Relaxed structures: Zr3S4Te2

Hydrostatic pressure was applied to Zr3S4Te2. The atoms and the lattice relaxed at each pressure.

Zr3S4Te2 (P3m1), relaxed in rev-vdW-DF2 (Quantum ESPRESSO):
{"group": "P3m1", "cell": {"a": 3.747, "c": 18.544}, "sites": [["S", "1b", "1/3", "2/3", 0.0849], ["S", "1c", "2/3", "1/3", 0.242], ["S", "1c", "2/3", "1/3", 0.5865], ["S", "1c", "2/3", "1/3", 0.931], ["Te", "1b", "1/3", "2/3", 0.4191], ["Te", "1b", "1/3", "2/3", 0.7641], ["Zr", "1a", 0, 0, 0.0081], ["Zr", "1a", 0, 0, 0.314], ["Zr", "1a", 0, 0, 0.6592]]}

Zr3S4Te2 (P3m1), at 1.5 GPa, relaxed in r2SCAN+D3(BJ) (VASP):
{"group": "P3m1", "cell": {"a": 3.732, "c": 18.095}, "sites": [["S", "1b", "1/3", "2/3", 0.0858], ["S", "1c", "2/3", "1/3", 0.2406], ["S", "1c", "2/3", "1/3", 0.5852], ["S", "1c", "2/3", "1/3", 0.93], ["Te", "1b", "1/3", "2/3", 0.4205], ["Te", "1b", "1/3", "2/3", 0.7656], ["Zr", "1a", 0, 0, 0.0081], ["Zr", "1a", 0, 0, 0.3138], ["Zr", "1a", 0, 0, 0.6591]]}

Zr3S4Te2 (P3m1), at 1.5 GPa, relaxed in rev-vdW-DF2 (Quantum ESPRESSO):
{"group": "P3m1", "cell": {"a": 3.713, "c": 18.067}, "sites": [["S", "1b", "1/3", "2/3", 0.0873], ["S", "1c", "2/3", "1/3", 0.2393], ["S", "1c", "2/3", "1/3", 0.5836], ["S", "1c", "2/3", "1/3", 0.9282], ["Te", "1b", "1/3", "2/3", 0.4221], ["Te", "1b", "1/3", "2/3", 0.767], ["Zr", "1a", 0, 0, 0.008], ["Zr", "1a", 0, 0, 0.314], ["Zr", "1a", 0, 0, 0.6592]]}

Zr3S4Te2 (P3m1), at 3 GPa, relaxed in r2SCAN+D3(BJ) (VASP):
{"group": "P3m1", "cell": {"a": 3.706, "c": 17.775}, "sites": [["S", "1b", "1/3", "2/3", 0.0875], ["S", "1c", "2/3", "1/3", 0.2388], ["S", "1c", "2/3", "1/3", 0.5834], ["S", "1c", "2/3", "1/3", 0.9282], ["Te", "1b", "1/3", "2/3", 0.4224], ["Te", "1b", "1/3", "2/3", 0.7676], ["Zr", "1a", 0, 0, 0.0081], ["Zr", "1a", 0, 0, 0.3137], ["Zr", "1a", 0, 0, 0.6592]]}

Zr3S4Te2 (P3m1), at 3 GPa, relaxed in rev-vdW-DF2 (Quantum ESPRESSO):
{"group": "P3m1", "cell": {"a": 3.679, "c": 17.784}, "sites": [["S", "1b", "1/3", "2/3", 0.0891], ["S", "1c", "2/3", "1/3", 0.2373], ["S", "1c", "2/3", "1/3", 0.5816], ["S", "1c", "2/3", "1/3", 0.9263], ["Te", "1b", "1/3", "2/3", 0.4241], ["Te", "1b", "1/3", "2/3", 0.7691], ["Zr", "1a", 0, 0, 0.0081], ["Zr", "1a", 0, 0, 0.314], ["Zr", "1a", 0, 0, 0.6593]]}

Zr3S4Te2 (P3m1), at 4.5 GPa, relaxed in r2SCAN+D3(BJ) (VASP):
{"group": "P3m1", "cell": {"a": 3.682, "c": 17.542}, "sites": [["S", "1b", "1/3", "2/3", 0.0887], ["S", "1c", "2/3", "1/3", 0.2374], ["S", "1c", "2/3", "1/3", 0.582], ["S", "1c", "2/3", "1/3", 0.9267], ["Te", "1b", "1/3", "2/3", 0.4238], ["Te", "1b", "1/3", "2/3", 0.769], ["Zr", "1a", 0, 0, 0.0081], ["Zr", "1a", 0, 0, 0.3137], ["Zr", "1a", 0, 0, 0.6592]]}

Zr3S4Te2 (P3m1), at 4.5 GPa, relaxed in rev-vdW-DF2 (Quantum ESPRESSO):
{"group": "P3m1", "cell": {"a": 3.648, "c": 17.586}, "sites": [["S", "1b", "1/3", "2/3", 0.0904], ["S", "1c", "2/3", "1/3", 0.2357], ["S", "1c", "2/3", "1/3", 0.5799], ["S", "1c", "2/3", "1/3", 0.9248], ["Te", "1b", "1/3", "2/3", 0.4257], ["Te", "1b", "1/3", "2/3", 0.7708], ["Zr", "1a", 0, 0, 0.0081], ["Zr", "1a", 0, 0, 0.314], ["Zr", "1a", 0, 0, 0.6594]]}

Zr3S4Te2 (P3m1), at 6 GPa, relaxed in r2SCAN+D3(BJ) (VASP):
{"group": "P3m1", "cell": {"a": 3.657, "c": 17.366}, "sites": [["S", "1b", "1/3", "2/3", 0.0898], ["S", "1c", "2/3", "1/3", 0.2362], ["S", "1c", "2/3", "1/3", 0.5807], ["S", "1c", "2/3", "1/3", 0.9255], ["Te", "1b", "1/3", "2/3", 0.4251], ["Te", "1b", "1/3", "2/3", 0.7703], ["Zr", "1a", 0, 0, 0.0081], ["Zr", "1a", 0, 0, 0.3138], ["Zr", "1a", 0, 0, 0.6593]]}

Zr3S4Te2 (P3m1), at 6 GPa, relaxed in rev-vdW-DF2 (Quantum ESPRESSO):
{"group": "P3m1", "cell": {"a": 3.62, "c": 17.433}, "sites": [["S", "1b", "1/3", "2/3", 0.0916], ["S", "1c", "2/3", "1/3", 0.2343], ["S", "1c", "2/3", "1/3", 0.5786], ["S", "1c", "2/3", "1/3", 0.9236], ["Te", "1b", "1/3", "2/3", 0.427], ["Te", "1b", "1/3", "2/3", 0.7721], ["Zr", "1a", 0, 0, 0.0081], ["Zr", "1a", 0, 0, 0.314], ["Zr", "1a", 0, 0, 0.6595]]}
